Relaxed crystal structures

Re3B (P6322), relaxed in r2SCAN:
{"group": "P6_322", "cell": {"a": 5.095, "c": 4.575}, "sites": [["Re", "6g", 0.3139, 0, 0], ["B", "2c", "1/3", "2/3", 0.25]]}

Ba3N (P6322), relaxed in r2SCAN:
{"group": "P6_322", "cell": {"a": 7.172, "c": 6.808}, "sites": [["Ba", "6g", 0.3716, 0, 0], ["N", "2c", "1/3", "2/3", 0.25]]}

Tc3N (P6322), relaxed in r2SCAN:
{"group": "P6_322", "cell": {"a": 4.96, "c": 4.593}, "sites": [["Tc", "6g", 0.3225, 0, 0], ["N", "2c", "1/3", "2/3", 0.25]]}

Ba3H (P6322), relaxed in r2SCAN:
{"group": "P6_322", "cell": {"a": 7.74, "c": 6.943}, "sites": [["Ba", "6g", 0.3447, 0, 0], ["H", "2c", "1/3", "2/3", 0.25]]}

Ba3O (C2221), relaxed in r2SCAN:
{"group": "C222_1", "cell": {"a": 7.606, "b": 12.17, "c": 6.851}, "sites": [["Ba", "4a", 0.0972, 0, 0], ["Ba", "8c", 0.1573, 0.3095, 0.0124], ["O", "4b", 0, 0.173, 0.25]]}

Ra3H (P6322), relaxed in r2SCAN:
{"group": "P6_322", "cell": {"a": 8.009, "c": 7.25}, "sites": [["Ra", "6g", 0.3455, 0, 0], ["H", "2c", "1/3", "2/3", 0.25]]}

Ra3Cl (P6322), relaxed in r2SCAN:
{"group": "P6_322", "cell": {"a": 8.358, "c": 7.704}, "sites": [["Ra", "6g", 0.3358, 0, 0], ["Cl", "2c", "1/3", "2/3", 0.25]]}

Fe3C (P6322), relaxed in OFR2:
{"group": "P6_322", "cell": {"a": 4.637, "c": 4.253}, "sites": [["Fe", "6g", 0.3155, 0, 0], ["C", "2c", "1/3", "2/3", 0.25]]}
